Relaxed structures: amorphous SiO2/HfO2 with an oxide layer of 50% Be and 50% W

Each slab has the added oxide between SiO2 below and HfO2 above. Learned potentials melted, quenched and relaxed it. DFT then relaxed only its middle, for up to 12 steps.

A slab (Be4Hf24O112Si24W4), relaxed in r2SCAN:
168
Lattice="10.5 0 0 0 10.5 0 0 0 29" pbc="T T F"
O 9.89 1.242 5.132
O 2.17 0.05 5.173
O 4.675 0.869 5.198
O 7.197 1.579 5.375
O 4.207 8.718 5.534
O 5.341 3.475 5.653
Si 0.76 0.581 5.825
Si 3.661 10.243 5.803
Si 5.706 1.906 5.918
O 4.379 6.017 5.912
O 2.787 3.875 6.014
Si 8.631 1.666 6.125
Si 4.265 4.461 6.367
Si 4.683 7.5 6.524
O 0.191 9.733 6.532
O 8.65 3.185 6.714
O 0.354 4.46 6.683
O 1.183 1.843 6.75
O 6.298 7.531 6.786
Si 1.56 3.396 6.962
O 8.454 5.859 7.089
Si 9.352 4.511 7.318
O 8.646 0.603 7.367
O 3.704 10.429 7.428
O 5.608 1.663 7.535
Si 7.62 7.162 7.673
O 8.622 8.437 7.67
Si 9.533 9.768 7.674
O 3.813 7.754 7.88
O 4.452 4.374 7.991
Si 4.726 0.668 8.458
O 2.054 3.38 8.507
O 2.449 5.796 8.764
O 9.582 4.357 8.914
Si 3.18 4.393 8.978
O 7.111 6.684 9.117
O 10.243 10.003 9.096
Si 3.151 7.172 9.188
O 4.04 1.768 9.514
O 5.206 9.986 9.51
O 2.013 7.991 9.944
O 4.38 6.812 10.171
O 3.613 4.09 10.505
Si 9.931 4.807 10.453
Si 7.194 5.992 10.567
O 6.259 4.634 10.731
Si 10.075 9.71 10.667
O 0.712 5.768 10.835
O 10.134 8.123 10.914
O 8.677 5.664 10.978
Si 3.636 1.938 11.1
Si 1.048 7.36 11.143
Si 5.005 9.976 11.163
O 8.658 10.208 11.172
O 9.943 3.426 11.272
Si 4.874 4.365 11.523
O 0.746 10.43 11.531
O 3.777 0.404 11.595
O 6.58 7.059 11.607
O 6.275 0.221 11.731
O 2.142 2.201 11.668
Si 4.967 7.088 11.651
O 4.629 8.614 11.975
O 4.764 2.806 12.109
Si 7.745 0.317 12.338
O 4.536 5.689 12.425
Si 1.271 1.112 12.525
O 8.07 1.888 12.487
O 1.727 7.841 12.507
Si 9.356 2.865 12.683
O 0.064 1.915 13.213
Be 1.3 9.074 13.338
O 8.872 4.036 13.642
O 1.987 0.226 13.721
O 7.764 9.991 13.726
Be 5.03 2.456 13.866
O 8.311 6.668 13.873
O 10.403 8.836 14.018
O 5.679 0.999 14.386
O 5.714 3.84 14.384
O 3.6 2.419 14.558
W 9.591 7.447 14.829
Be 2.737 1.14 14.885
Hf 7.494 4.837 14.851
O 0.536 6.334 14.953
O 3.995 6.107 15.24
O 5.975 8.665 15.29
W 6.656 10.34 15.292
O 10.347 2.771 15.837
Hf 4.083 4.041 15.773
O 8.277 0.685 15.887
O 7.708 3.304 16.108
O 6.426 6.16 16.083
O 8.738 8.185 16.212
O 8.968 5.587 16.259
O 2.59 0.817 16.405
O 2.194 3.804 16.427
W 4.806 7.254 16.382
O 3.741 8.741 16.447
Hf 0.493 4.917 16.454
W 8.923 2.143 16.804
O 6.053 0.192 17.011
Be 3.435 10.165 17.054
O 4.907 3.548 17.453
O 10.182 0.872 17.631
Hf 1.483 2.072 17.707
O 1.08 6.234 17.721
O 3.983 6.338 17.743
Hf 7.895 6.691 17.724
O 6.019 7.691 18.048
O 10.436 3.596 18.053
O 8.18 2.347 18.487
O 3.926 10.304 18.523
O 9.33 7.587 18.712
O 7.939 5.138 18.933
Hf 5.995 0.041 19.063
O 1.549 0.534 19.085
O 2.678 2.943 19.052
O 7.887 10.165 19.239
Hf 4.484 3.452 19.381
Hf 0.559 7.058 19.399
Hf 9.782 0.132 19.515
Hf 4.54 7.151 19.527
O 2.651 7.927 19.525
Hf 9.224 3.797 19.66
O 5.458 1.781 20.019
O 5.041 5.308 20.108
Hf 2.699 9.884 20.053
O 10.194 1.935 20.224
O 0.075 5.295 20.196
O 0.462 9.048 20.199
O 5.24 8.96 20.21
O 3.995 0.102 21.802
O 9.245 0.099 21.795
O 4.004 3.595 21.801
O 9.255 3.589 21.797
O 3.997 7.104 21.805
O 9.249 7.099 21.798
O 1.273 0.1 21.996
O 6.523 0.098 21.997
O 1.282 3.596 21.989
O 6.532 3.597 21.989
O 1.275 7.098 21.996
O 6.524 7.1 21.999
Hf 0.161 1.848 22.281
Hf 5.411 1.849 22.284
Hf 0.166 5.344 22.28
Hf 5.415 5.346 22.285
Hf 0.16 8.849 22.282
Hf 5.408 8.85 22.29
Hf 2.744 0.1 23.386
Hf 7.996 0.097 23.382
Hf 2.748 3.596 23.383
Hf 7.999 3.594 23.38
Hf 2.746 7.099 23.387
Hf 7.999 7.097 23.382
O 9.294 5.343 23.748
O 4.039 1.849 23.758
O 9.289 1.843 23.755
O 1.597 1.852 23.811
O 6.849 1.85 23.81
O 1.602 5.346 23.809
O 4.043 5.348 23.754
O 6.854 5.345 23.81
O 1.597 8.849 23.809
O 6.849 8.848 23.812
O 9.29 8.849 23.753
O 4.037 8.854 23.762

A slab (Be4Hf24O112Si24W4), relaxed in r2SCAN:
168
Lattice="10.5 0 0 0 10.5 0 0 0 29" pbc="T T F"
O 2.688 8.373 5.125
O 8.114 7.74 5.222
O 5.634 8.903 5.165
O 0.233 7.231 5.446
O 8.917 5.226 5.457
O 9.83 2.774 5.67
O 2.514 5.866 5.795
Si 4.132 8.754 5.827
O 1.936 1.716 5.945
O 7.098 3.295 5.873
Si 9.237 6.753 5.885
Si 1.753 7.309 5.972
Si 7.04 8.724 5.969
O 4.581 2.198 6.135
O 4.945 4.82 6.115
Si 8.638 3.799 6.17
O 7.721 10.191 6.188
O 3.812 10.216 6.435
O 10.269 0.332 6.541
Si 0.407 1.832 6.497
Si 5.612 3.394 6.539
Si 3.354 1.25 6.646
Si 3.883 5.871 6.69
O 4.424 7.41 6.715
Si 8.854 0.055 7.301
O 9.16 6.843 7.508
O 6.888 8.104 7.49
O 1.863 7.658 7.592
O 8.757 3.938 7.797
O 0.353 2.418 8.035
O 5.71 3.415 8.143
O 3.043 1.366 8.215
O 8.46 1.379 8.151
O 3.432 5.638 8.245
O 9.001 9.326 8.345
Si 8.254 7.881 8.362
Si 9.342 2.672 8.629
Si 2.546 6.866 8.87
Si 3.639 1.577 9.745
Si 5.366 3.989 9.691
O 1.334 6.172 9.693
O 7.984 7.249 9.81
O 3.538 7.634 9.888
O 4.026 3.13 10.04
O 5.01 0.741 10.103
O 9.203 2.778 10.205
O 5.129 5.528 10.301
O 6.699 3.611 10.504
O 6.764 9.394 10.526
O 2.525 1.109 10.835
Si 4.162 6.625 11.044
Si 7.793 8.282 11.027
Si 6.149 0.262 11.16
Si 7.922 2.845 11.221
Si 1.349 6.048 11.318
O 9.17 8.995 11.362
O 7.303 1.346 11.489
O 2.916 5.852 11.739
O 0.914 7.558 11.775
O 0.405 4.932 11.91
O 0.681 10.193 12.139
Si 2.133 0.388 12.222
O 4.797 7.643 12.152
Si 10.483 8.758 12.243
O 7.393 7.366 12.331
O 8.502 3.635 12.485
O 3.088 9.639 12.59
O 5.566 10.22 12.579
Be 9.698 4.53 12.67
Si 4.527 9.031 12.981
O 2.036 1.459 13.464
O 9.925 8.271 13.725
O 9.389 5.68 13.892
W 7.702 6.401 13.859
O 6.513 5.213 13.992
O 1.837 6.998 14.576
O 4.661 8.777 14.58
O 10.476 0.403 14.718
Si 1.522 1.056 14.951
O 3.172 4.407 15.105
W 0.234 7.181 15.072
O 7.69 7.39 15.34
O 7.759 10.233 15.377
O 2.527 10.421 15.51
O 8.66 2.374 15.696
W 9.118 0.753 15.892
O 1.181 2.123 16.098
O 10.467 5.871 16.314
O 0.285 8.542 16.267
Hf 4.134 9.608 16.278
O 5.346 0.741 16.512
O 5.245 5.703 16.586
Be 6.689 10.367 16.593
W 3.71 4.742 16.672
Be 7.275 7.855 16.737
O 6.253 8.917 17.105
O 4.467 3.225 17.429
O 10.082 0.377 17.529
O 2.641 6.084 17.456
O 2.994 8.534 17.635
O 7.599 0.699 17.694
O 7.856 7.042 17.93
O 9.99 3.681 17.957
O 2.103 3.754 17.961
O 2.101 0.447 18.132
Hf 0.813 2.099 18.125
Hf 0.988 9.186 18.073
Hf 5.921 1.935 18.198
O 7.001 3.783 18.186
Hf 0.676 5.346 18.167
Hf 6.245 5.767 18.45
O 0.447 7.309 18.625
Be 6 8.948 18.812
O 5.095 10.27 18.917
O 5.217 7.565 19.046
O 4.494 5.263 19.298
Hf 3.276 7.167 19.27
Hf 8.592 0.304 19.488
Hf 8.61 3.686 19.49
O 9.924 9.263 19.535
Hf 3.384 0.336 19.644
O 9.803 1.91 19.643
Hf 3.327 3.692 19.614
Hf 9.009 7.362 19.598
O 4.554 2.091 19.709
O 9.75 5.44 19.679
O 7.338 9.031 19.864
O 7.244 1.929 19.979
O 1.991 2.079 20.009
O 2.039 5.48 19.978
O 2.29 8.988 19.982
O 7.331 5.538 20.084
O 3.23 0.255 21.658
O 8.479 0.257 21.657
O 3.225 3.765 21.655
O 8.477 3.757 21.657
O 3.232 7.257 21.655
O 8.48 7.26 21.654
O 5.954 0.257 21.849
O 0.706 7.26 21.846
O 0.704 0.259 21.852
O 0.701 3.758 21.852
O 5.951 3.759 21.851
O 5.955 7.26 21.854
Hf 1.816 2.009 22.141
Hf 7.068 2.009 22.141
Hf 1.819 5.509 22.139
Hf 7.067 5.509 22.14
Hf 1.823 9.01 22.141
Hf 7.072 9.009 22.142
Hf 4.487 0.257 23.239
Hf 9.735 0.256 23.24
Hf 4.48 3.759 23.238
Hf 9.731 3.757 23.241
Hf 4.485 7.258 23.241
Hf 9.737 7.258 23.236
O 3.191 2.014 23.61
O 8.44 2.009 23.614
O 3.188 5.512 23.615
O 8.44 5.511 23.611
O 3.196 9.008 23.615
O 8.446 9.01 23.614
O 0.38 2.007 23.668
O 5.63 2.007 23.664
O 0.381 5.509 23.662
O 5.63 5.507 23.665
O 0.387 9.007 23.664
O 5.637 9.01 23.666

A slab (Be4Hf24O112Si24W4), relaxed in r2SCAN:
168
Lattice="10.5 0 0 0 10.5 0 0 0 29" pbc="T T F"
O 8.064 9.692 5.074
O 6.904 7.275 5.315
O 8.141 2.042 5.515
O 1.685 6.778 5.585
O 9.667 7.594 5.589
O 1.143 9.414 5.579
O 4.306 6.373 5.711
Si 8.178 8.204 5.779
O 1.596 1.596 5.893
O 2.412 4.269 5.953
Si 8.206 0.493 6.069
Si 0.683 7.931 6.113
Si 2.838 5.842 6.238
O 10.346 3.455 6.267
Si 5.647 7.048 6.367
Si 0.858 0.258 6.46
Si 1.409 3.101 6.526
O 9.749 0.4 6.583
Si 8.802 3.103 6.592
O 8.108 4.556 6.767
O 5.395 8.51 7.097
O 6.993 0.261 7.163
O 7.948 8.412 7.4
O 6.148 6.028 7.515
O 0.767 7.976 7.743
O 2.857 6.079 7.832
Si 6.639 9.309 7.832
O 8.52 2.298 7.988
O 1.36 10.481 7.983
O 1.627 2.932 8.113
Si 7.375 5.182 8.084
Si 0.899 9.18 8.834
O 6.852 3.969 9.018
O 8.157 6.133 9.148
Si 3.295 5.734 9.317
Si 7.756 2.666 9.362
O 3.538 4.144 9.396
O 6.462 9.311 9.391
Si 2.431 2.988 9.526
O 4.675 6.512 9.587
O 6.833 1.422 9.726
O 10.048 9.638 9.659
O 1.928 8.803 10.047
O 3.214 1.655 10.081
O 2.222 6.272 10.427
Si 6.66 0.006 10.45
O 8.78 2.978 10.582
O 1.409 3.469 10.687
Si 7.973 6.569 10.71
O 9.04 7.71 11.002
O 5.211 0.071 11.14
Si 4.972 6.801 11.143
Si 9.334 9.285 11.081
O 6.534 7.142 11.236
Si 2.319 7.719 11.214
Si 4.237 1.353 11.308
O 7.972 10.155 11.301
O 5.181 2.638 11.62
O 3.907 7.931 11.623
O 8.287 5.335 11.668
O 4.57 5.395 11.876
Si 8.712 3.83 11.971
Si 1.151 3.274 12.259
O 10.177 9.493 12.435
O 10.199 3.904 12.645
O 1.46 7.726 12.576
O 3.492 0.898 12.708
O 1.122 1.772 12.695
O 7.537 3.217 12.904
Si 5.998 2.737 13.062
Be 2.005 0.71 13.228
O 2.417 4.147 13.195
Si 4.016 4.896 13.294
Be 4.619 0.599 13.749
O 5.934 1.301 13.738
O 5.036 3.781 13.886
W 0.295 8.553 13.992
O 4.075 6.14 14.293
O 1.736 10.109 14.267
O 9.717 7.193 14.479
Be 1.756 4.136 14.698
O 9.846 9.698 14.986
O 4.288 10.263 14.958
O 1.272 5.346 15.347
O 6.304 8.436 15.285
O 1.33 2.807 15.364
O 1.541 7.975 15.43
O 6.971 5.901 15.804
O 9.3 1.667 15.924
Hf 5.201 6.654 15.873
O 9.319 4.471 15.964
O 7.136 0.327 16.193
Hf 2.38 9.657 16.158
W 5.69 9.84 16.163
W 10.296 3.047 16.326
Hf 8.75 6.485 16.34
O 4.151 8.418 16.563
O 3.744 5.61 16.819
Hf 1.824 6.311 16.875
O 8.657 8.365 16.948
Hf 9.184 10.265 16.876
O 4.053 0.548 17.16
O 0.769 10.436 17.407
O 10.493 6.503 17.674
O 2.138 8.382 17.869
O 10.478 2.906 18.078
O 2.006 4.516 18.125
O 5.46 6.695 18.091
O 5.898 9.499 18.055
O 4.885 2.975 18.189
O 8.168 5.886 18.496
Hf 4.002 4.876 18.746
Hf 4.062 8.322 18.665
O 8.556 0.083 18.757
W 4.328 1.378 18.781
O 2.84 2.039 19.421
O 3.281 10.074 19.438
O 3.21 6.747 19.505
Hf 9.774 6.67 19.49
Hf 1.244 10.032 19.483
Hf 1.247 3.346 19.695
Hf 6.655 6.487 19.667
Hf 7.15 9.729 19.768
O 5.618 0.941 20.007
O 8.142 7.99 19.965
O 0.332 8.328 20.131
O 0.508 1.254 20.171
O 0.032 4.92 20.22
O 5.526 4.923 20.166
O 5.539 8.247 20.227
O 2.843 4.553 20.432
Be 2.633 6.038 20.724
O 1.556 2.994 21.849
O 1.56 6.49 21.849
O 1.556 9.987 21.848
O 6.812 2.991 21.857
O 6.811 6.484 21.854
O 6.805 9.993 21.856
O 4.281 2.99 22.043
O 9.533 6.494 22.046
O 9.526 9.99 22.041
O 9.532 2.994 22.053
O 4.284 6.49 22.051
O 4.28 9.993 22.051
Hf 0.142 1.24 22.329
Hf 5.396 1.242 22.34
Hf 0.147 4.744 22.334
Hf 5.398 4.739 22.337
Hf 0.146 8.244 22.331
Hf 5.394 8.241 22.337
Hf 2.808 2.99 23.433
Hf 8.06 2.991 23.444
Hf 2.808 6.489 23.437
Hf 8.061 6.49 23.439
Hf 2.805 9.99 23.436
Hf 8.059 9.989 23.438
O 1.509 1.24 23.802
O 6.762 1.244 23.816
O 1.51 4.745 23.812
O 6.763 4.74 23.815
O 1.513 8.242 23.806
O 6.765 8.24 23.807
O 3.95 1.245 23.861
O 9.204 1.236 23.857
O 3.953 4.736 23.856
O 9.206 4.745 23.862
O 3.954 8.239 23.861
O 9.207 8.243 23.859

A slab (Be4Hf24O112Si24W4), relaxed in r2SCAN:
168
Lattice="10.5 0 0 0 10.5 0 0 0 29" pbc="T T F"
O 3.106 8.949 5.119
O 0.48 10.253 5.148
O 5.95 8.423 5.27
O 4.925 0.256 5.6
O 8.492 9.428 5.707
O 8.967 1.576 5.848
Si 4.584 9.181 5.797
Si 1.683 9.349 5.842
O 7.892 6.78 5.945
Si 9.61 0.079 6.027
Si 7.364 8.308 6.114
O 0.907 7.991 6.236
O 6.48 2.259 6.363
O 8.209 4.13 6.539
O 10.202 5.732 6.658
Si 5.309 1.259 6.804
Si 8.014 2.541 6.771
Si 8.597 5.654 6.889
O 3.987 2.076 7.172
O 2.145 10.183 7.154
Si 0.682 6.831 7.314
O 4.511 8.769 7.391
O 10.131 0.107 7.584
O 2.105 6.207 7.686
O 7.072 8.589 7.698
Si 1.116 0.447 8.147
O 5.833 0.377 8.067
O 1.533 2.036 8.132
O 8.243 2.182 8.342
Si 5.747 9.278 8.336
Si 3.064 2.583 8.37
O 3.358 4.165 8.438
O 8.265 6.064 8.439
O 0.012 7.313 8.719
Si 2.675 5.5 9.005
Si 9.168 6.907 9.583
O 1.131 0.006 9.669
O 3.873 6.453 9.711
O 5.549 8.571 9.781
Si 8.051 2.179 9.932
O 3.394 2.05 9.96
O 1.805 5.347 10.345
O 6.497 6.007 10.34
O 8.743 8.378 10.271
O 6.888 1.068 10.378
Si 5.337 7.043 10.38
O 9.44 1.498 10.461
O 7.688 3.577 10.54
Be 7.765 5.1 10.49
O 9.127 5.832 10.743
Si 0.247 0.689 10.856
Si 2.832 1.607 11.433
O 1.228 1.764 11.571
O 3.142 0.025 11.726
Hf 2.878 6.347 11.737
Si 9.072 9.026 11.724
O 10.459 9.862 11.725
Si 6.795 0.53 11.876
O 4.707 7.106 11.879
O 1.982 8.039 12.1
O 5.684 9.938 12.322
O 8.124 10.246 12.278
O 3.403 2.453 12.744
Si 2.624 9.368 12.733
O 6.604 1.853 12.808
O 8.979 7.962 12.911
O 2.986 5.022 13.238
O 10.198 5.295 13.336
O 7.657 4.231 13.58
O 3.815 8.808 13.71
Si 3.619 3.675 13.778
Si 5.322 9.328 13.768
O 1.598 10.117 13.759
Si 6.613 2.999 13.9
Be 7.973 7.819 13.928
O 5.205 3.723 14.098
O 6.434 8.079 14.256
W 9.14 4.806 14.537
O 5.381 10.475 14.889
O 9.687 3.16 14.982
O 8.437 6.893 15.179
O 7.113 2.203 15.268
O 0.245 8.439 15.303
Si 1.192 9.881 15.263
Be 6.575 0.696 15.356
O 3.108 3.521 15.449
O 4.654 6.45 15.384
O 0.165 0.509 15.762
W 6.211 6.821 15.913
O 7.734 10.473 16.039
O 7.089 5.103 16.065
O 10.287 5.418 16.09
Hf 9.047 1.539 16.165
O 2.479 9.539 16.163
W 10.004 7.291 16.445
O 6.14 8.37 16.922
W 3.181 3.428 17.287
O 3.37 1.562 17.411
O 0.913 7.176 17.541
O 1.295 2.77 17.583
O 8.87 3.218 17.646
O 8.985 8.335 17.564
O 5.005 3.567 17.654
O 5.741 6.118 17.789
Hf 3.5 10.001 17.76
O 2.236 4.991 17.888
O 5.493 0.333 17.972
O 8.918 0.653 18.007
Hf 7.265 9.859 18.013
Hf 7.092 4.589 18.091
O 8.883 5.804 18.092
Hf 0.112 4.385 18.162
O 1.653 10.297 18.498
O 3.644 8.198 18.8
Hf 5.102 1.901 19.325
Be 0.49 9.721 19.285
Hf 1.734 1.681 19.383
O 3.326 3.017 19.419
O 6.921 2.981 19.358
Hf 1.976 6.858 19.368
Hf 5.342 7.129 19.45
O 7.133 8.293 19.428
Hf 8.745 1.932 19.502
Hf 8.906 7.237 19.51
O 0.022 3.035 19.681
O 0.197 8.281 19.695
O 0.27 5.702 19.812
O 3.645 0.498 19.873
O 7.2 0.474 19.887
O 7.057 5.731 19.903
O 10.466 0.492 20.002
O 3.685 5.939 19.957
O 1.851 1.672 21.544
O 5.352 1.672 21.547
O 8.852 1.673 21.547
O 8.856 6.924 21.55
O 1.853 6.924 21.553
O 5.353 6.92 21.55
O 1.856 4.397 21.742
O 5.355 4.393 21.744
O 8.856 4.397 21.747
O 1.856 9.645 21.745
O 5.356 9.643 21.742
O 8.854 9.645 21.744
Hf 0.104 0.26 22.028
Hf 3.606 0.258 22.027
Hf 7.106 0.26 22.031
Hf 0.105 5.512 22.035
Hf 3.606 5.511 22.033
Hf 7.105 5.509 22.032
Hf 1.855 2.922 23.13
Hf 5.354 2.921 23.133
Hf 8.855 2.922 23.133
Hf 1.854 8.174 23.138
Hf 5.354 8.172 23.134
Hf 8.854 8.173 23.135
O 0.104 1.627 23.5
O 3.604 1.626 23.498
O 7.106 1.626 23.505
O 0.104 6.878 23.509
O 3.606 6.877 23.506
O 7.105 6.877 23.503
O 0.107 4.067 23.557
O 3.605 4.068 23.558
O 7.104 4.067 23.559
O 0.104 9.32 23.557
O 3.606 9.319 23.558
O 7.103 9.318 23.558

A slab (Be4Hf24O112Si24W4), relaxed in r2SCAN:
168
Lattice="10.5 0 0 0 10.5 0 0 0 29" pbc="T T F"
O 5.563 3.87 5.11
O 8.309 4.967 5.124
O 2.836 3.386 5.344
O 0.028 6.51 5.383
O 0.514 9.245 5.499
O 0.252 3.848 5.607
O 1.137 1.319 5.801
Si 7.028 4.199 5.811
Si 9.777 5.136 5.846
O 6.629 0.207 6.004
O 9.182 0.542 6.023
O 7.637 2.713 6.02
Si 4.324 3.213 5.986
O 4.456 1.588 6.114
Si 1.472 2.885 6.08
Si 0.607 7.782 6.213
O 4.326 9.26 6.163
Si 0.201 0.11 6.334
Si 7.81 1.194 6.519
O 2.194 7.564 6.532
Si 5.103 0.162 6.556
O 6.644 5.121 7.107
Si 3.623 8.075 7.102
O 4.559 6.758 7.316
O 4.365 4.037 7.408
O 9.522 5.233 7.433
O 10.154 7.907 7.537
O 1.792 2.909 7.672
Si 5.218 5.362 7.875
O 0.399 10.289 7.956
O 7.838 1.337 8.121
O 5.194 0.178 8.164
O 3.38 8.829 8.528
Si 10.381 8.952 8.769
Si 9.787 4.858 8.975
O 8.791 3.634 9.246
Si 1.575 3.042 9.261
Si 4.316 9.916 9.311
Si 7.926 2.284 9.401
O 0.806 4.459 9.362
O 5.434 5.621 9.444
O 8.97 9.251 9.533
O 0.651 1.877 9.941
O 6.485 2.745 9.947
O 0.754 8.194 9.911
O 9.572 6.098 9.999
O 3.422 0.459 10.132
O 2.97 3.024 10.065
O 5.292 9.134 10.331
O 8.657 1.343 10.474
Si 0.054 7.066 10.872
Si 5.323 5.903 11.03
Si 10.153 1.424 11.127
Si 3.357 1.786 11.079
Si 8.926 9.392 11.159
O 3.842 6.356 11.443
Si 6.077 2.996 11.505
O 6.447 7.11 11.494
O 10.168 10.349 11.615
O 9.305 7.833 11.723
Si 5.977 8.77 11.745
O 4.802 2.063 11.758
O 5.738 4.552 11.768
O 1.194 6.446 11.777
O 7.444 9.521 11.776
O 2.285 1.631 12.231
Be 7.991 6.787 12.191
O 9.998 2.488 12.334
O 7.293 2.631 12.469
Si 2.639 6.476 12.567
O 8.193 5.752 13.133
O 5.185 8.962 13.076
Si 8.675 2.453 13.298
O 2.584 5.066 13.455
O 2.861 7.728 13.496
Be 2.53 1.162 13.632
O 8.657 0.867 13.785
O 1.731 10.288 13.912
Be 7.834 4.704 14.091
Be 4.201 8.253 14.143
O 8.675 3.464 14.512
O 6.336 4.556 14.737
O 3.387 1.567 14.812
O 4.987 6.914 14.771
O 6.234 0.693 14.919
O 9.751 9.477 14.961
O 1.011 3.349 15.241
W 1.936 4.911 15.211
O 0.963 6.322 15.215
W 7.855 0.106 15.278
W 0.869 9.951 15.401
O 3.941 9.092 15.622
O 7.449 8.953 15.739
W 5.513 5.644 15.851
Hf 4.427 0.505 15.977
O 3.64 4.975 16.013
O 0.658 0.986 16.222
O 6.971 6.514 16.521
O 8.264 1.106 16.722
O 1.504 8.716 16.659
Hf 0.432 2.878 17.239
O 1.25 4.768 17.205
O 5.91 4.251 17.437
O 5.579 1.437 17.458
O 3.131 0.086 17.603
O 9.025 3.624 17.671
Hf 3.671 8.4 17.686
O 5.637 9.2 17.668
O 9.16 9.162 17.731
Hf 7.153 2.672 17.818
O 4.717 6.645 17.836
Hf 7.382 8.082 17.787
O 9.573 6.571 18.037
Hf 0.382 7.967 18.15
O 2.117 2.779 18.386
O 2.121 7.003 18.604
O 0.071 1.355 18.765
Hf 2.117 4.931 19.003
Hf 8.943 5.096 19.14
Hf 5.625 5.347 19.118
Hf 9.1 0.098 19.181
Hf 5.543 0.169 19.171
Hf 2.346 0.962 19.238
O 7.296 6.526 19.183
O 7.414 1.313 19.275
O 7.237 3.953 19.584
O 3.913 4.389 19.643
O 3.913 9.181 19.579
O 0.339 9.262 19.644
O 7.336 9.284 19.596
O 0.29 4.317 19.656
O 4.089 1.438 19.788
O 2.109 5.247 21.277
O 5.608 5.246 21.277
O 9.111 5.251 21.283
O 2.1 10.496 21.264
O 5.605 10.494 21.263
O 9.103 10.498 21.264
O 2.104 2.72 21.469
O 5.607 2.719 21.466
O 9.106 2.723 21.472
O 2.109 7.967 21.461
O 5.607 7.965 21.462
O 9.108 7.969 21.47
Hf 0.358 9.085 21.746
Hf 3.857 9.083 21.744
Hf 7.356 9.082 21.748
Hf 0.357 3.837 21.765
Hf 3.856 3.835 21.758
Hf 7.356 3.837 21.763
Hf 2.103 1.245 22.852
Hf 5.605 1.245 22.851
Hf 9.104 1.245 22.853
Hf 2.11 6.5 22.859
Hf 5.607 6.498 22.86
Hf 9.11 6.502 22.866
O 0.365 5.204 23.241
O 3.86 5.203 23.232
O 7.358 5.203 23.238
O 0.352 10.45 23.221
O 3.855 10.452 23.215
O 7.353 10.45 23.22
O 0.354 2.391 23.286
O 3.854 2.392 23.281
O 7.353 2.392 23.285
O 0.361 7.648 23.279
O 3.858 7.648 23.28
O 7.356 7.646 23.281
